Relaxed surfaces of InGaO3 (Pna21)

Miller indices refer to the conventional cell with roughly a = 5.3 Å, b = 9.2 Å, c = 9.7 Å. A slab's termination, or an adsorbate's site, needn't be the most stable one. Unless it was free, the lattice is the bulk crystal's, which may come from another functional.

A (120) slab with H added as an adsorbate (Ga24HIn24O72), relaxed in HSE06+D4 with the first 92 atoms held:
121
Lattice="9.8031 0 0 0 14.0041 0 0 0 26.3798" pbc="T T F"
O 7.902 0.506 6.005
O 8.313 3.703 6.381
O 6.459 7.974 6.397
Ga 7.651 2.109 6.806
O 6.66 11.165 6.839
Ga 7.404 12.936 6.782
O 8.962 6.271 6.942
Ga 7.208 6.46 6.948
Ga 7.127 9.45 7.227
O 8.995 9.39 7.345
O 5.714 13.473 7.264
O 5.875 2.699 7.569
In 9.762 4.348 7.711
O 9.029 12.591 7.754
O 1.298 2.816 8.046
In 0.197 7.682 8.106
In 4.841 11.788 8.165
O 5.979 5.953 8.267
In 5.012 1.029 8.396
O 1.421 6.024 8.417
O 3.5 10.322 8.444
In 0.091 10.853 8.534
O 8.329 1.672 8.568
In 5.021 4.138 8.837
In 9.731 0.171 8.865
O 6.271 9.154 8.971
O 3.816 13.537 8.986
In 4.848 7.529 9.188
O 1.209 9.206 9.305
O 8.4 4.453 9.385
O 3.841 2.514 9.637
Ga 2.005 2.603 9.708
O 8.717 7.425 9.756
O 6.271 11.948 9.787
O 1.209 12.286 9.791
Ga 7.672 2.75 9.934
Ga 2.005 5.74 10.128
O 3.841 5.657 10.051
O 1.36 0.939 10.208
O 6.262 1.071 10.207
Ga 7.672 5.985 10.242
Ga 2.77 10.029 10.173
Ga 6.907 10.273 10.287
O 8.743 10.356 10.364
Ga 2.77 13.263 10.481
O 6.11 3.728 10.624
O 1.369 4.065 10.628
O 3.816 8.589 10.659
Ga 6.907 13.411 10.707
O 8.743 13.499 10.778
O 3.499 11.561 11.03
O 6.11 6.808 11.11
In 9.749 8.485 11.227
O 8.717 2.476 11.429
O 1.369 6.86 11.444
In 4.848 1.929 11.613
In 0.091 11.762 11.555
O 3.499 0.327 11.874
In 4.993 5.137 11.882
O 1.36 9.999 11.874
In 0.091 0.876 11.998
O 8.4 5.686 12.006
O 6.262 10.018 12.005
In 9.749 4.084 12.267
In 4.993 8.255 12.324
O 6.271 13.157 12.436
O 3.816 3.537 12.451
In 4.848 11.532 12.653
O 8.4 8.456 12.85
O 1.209 13.209 12.77
O 3.841 6.518 13.102
Ga 2.005 6.606 13.173
O 8.717 11.428 13.221
O 6.271 1.948 13.252
O 1.209 2.285 13.256
Ga 7.672 6.754 13.399
O 3.841 9.66 13.516
Ga 2.77 0.028 13.638
Ga 2.005 9.744 13.593
O 1.36 4.942 13.672
O 6.262 5.074 13.672
Ga 7.672 9.988 13.707
Ga 6.907 0.272 13.752
O 8.743 0.356 13.829
Ga 2.77 3.263 13.946
O 6.11 7.731 14.088
O 1.369 8.069 14.092
O 3.816 12.592 14.124
Ga 6.907 3.41 14.171
O 8.743 3.498 14.243
O 3.499 1.56 14.495
O 6.11 10.811 14.575
In 0.095 12.414 14.574
In 0.112 1.836 15.011
In 4.851 5.918 14.958
O 8.477 6.473 15.005
O 1.487 10.861 14.959
O 3.492 4.351 15.283
In 4.997 9.176 15.321
In 0.016 4.99 15.394
O 8.434 9.695 15.415
O 1.161 0.023 15.534
O 6.301 13.97 15.451
In 9.699 8.191 15.661
In 5.089 12.32 15.764
O 6.259 3.128 15.852
In 4.941 1.605 16.016
O 4.12 7.446 16.108
O 1.025 3.343 16.247
O 0.876 6.512 16.428
O 4.118 10.62 16.553
Ga 2.255 10.507 16.703
Ga 2.658 4.081 16.94
Ga 2.308 13.437 16.858
O 4.031 13.838 16.902
Ga 2.498 7.119 17.061
O 1.719 8.824 17.092
O 3.603 2.583 17.554
O 1.628 11.982 17.563
O 2.945 5.562 17.91
H 4.041 2.771 18.388

A (120) slab with H added as an adsorbate (Ga24HIn24O72, net moment 1 μB), relaxed in HSE06+D4 with the first 92 atoms held:
121
Lattice="9.8031 0 0 0 14.0041 0 0 0 26.3798" pbc="T T F"
O 7.902 0.506 6.005
O 8.313 3.703 6.381
O 6.459 7.974 6.397
Ga 7.651 2.109 6.806
O 6.66 11.165 6.839
Ga 7.404 12.936 6.782
O 8.962 6.271 6.942
Ga 7.208 6.46 6.948
Ga 7.127 9.45 7.227
O 8.995 9.39 7.345
O 5.714 13.473 7.264
O 5.875 2.699 7.569
In 9.762 4.348 7.711
O 9.029 12.591 7.754
O 1.298 2.816 8.046
In 0.197 7.682 8.106
In 4.841 11.788 8.165
O 5.979 5.953 8.267
In 5.012 1.029 8.396
O 1.421 6.024 8.417
O 3.5 10.322 8.444
In 0.091 10.853 8.534
O 8.329 1.672 8.568
In 5.021 4.138 8.837
In 9.731 0.171 8.865
O 6.271 9.154 8.971
O 3.816 13.537 8.986
In 4.848 7.529 9.188
O 1.209 9.206 9.305
O 8.4 4.453 9.385
O 3.841 2.514 9.637
Ga 2.005 2.603 9.708
O 8.717 7.425 9.756
O 6.271 11.948 9.787
O 1.209 12.286 9.791
Ga 7.672 2.75 9.934
Ga 2.005 5.74 10.128
O 3.841 5.657 10.051
O 1.36 0.939 10.208
O 6.262 1.071 10.207
Ga 7.672 5.985 10.242
Ga 2.77 10.029 10.173
Ga 6.907 10.273 10.287
O 8.743 10.356 10.364
Ga 2.77 13.263 10.481
O 6.11 3.728 10.624
O 1.369 4.065 10.628
O 3.816 8.589 10.659
Ga 6.907 13.411 10.707
O 8.743 13.499 10.778
O 3.499 11.561 11.03
O 6.11 6.808 11.11
In 9.749 8.485 11.227
O 8.717 2.476 11.429
O 1.369 6.86 11.444
In 4.848 1.929 11.613
In 0.091 11.762 11.555
O 3.499 0.327 11.874
In 4.993 5.137 11.882
O 1.36 9.999 11.874
In 0.091 0.876 11.998
O 8.4 5.686 12.006
O 6.262 10.018 12.005
In 9.749 4.084 12.267
In 4.993 8.255 12.324
O 6.271 13.157 12.436
O 3.816 3.537 12.451
In 4.848 11.532 12.653
O 8.4 8.456 12.85
O 1.209 13.209 12.77
O 3.841 6.518 13.102
Ga 2.005 6.606 13.173
O 8.717 11.428 13.221
O 6.271 1.948 13.252
O 1.209 2.285 13.256
Ga 7.672 6.754 13.399
O 3.841 9.66 13.516
Ga 2.77 0.028 13.638
Ga 2.005 9.744 13.593
O 1.36 4.942 13.672
O 6.262 5.074 13.672
Ga 7.672 9.988 13.707
Ga 6.907 0.272 13.752
O 8.743 0.356 13.829
Ga 2.77 3.263 13.946
O 6.11 7.731 14.088
O 1.369 8.069 14.092
O 3.816 12.592 14.124
Ga 6.907 3.41 14.171
O 8.743 3.498 14.243
O 3.499 1.56 14.495
O 6.11 10.811 14.575
In 0.09 12.429 14.582
In 0.112 1.826 15.049
In 4.855 5.92 14.958
O 8.481 6.471 15
O 1.476 10.845 14.96
O 3.502 4.361 15.275
In 5 9.182 15.322
O 1.28 0.009 15.441
In 0.018 4.985 15.399
O 8.406 9.669 15.419
O 6.294 13.972 15.442
In 9.696 8.19 15.661
O 6.245 3.142 15.845
In 5.091 12.325 15.762
In 4.942 1.609 16.013
O 4.125 7.453 16.099
O 1.055 3.374 16.254
O 0.878 6.521 16.426
O 4.123 10.624 16.548
Ga 2.254 10.516 16.7
Ga 2.336 13.442 16.837
Ga 2.676 4.098 16.942
O 4.062 13.841 16.922
Ga 2.501 7.131 17.06
O 1.73 8.833 17.097
O 3.622 2.601 17.552
O 1.647 11.996 17.558
O 2.97 5.582 17.904
H 4.066 2.776 18.385
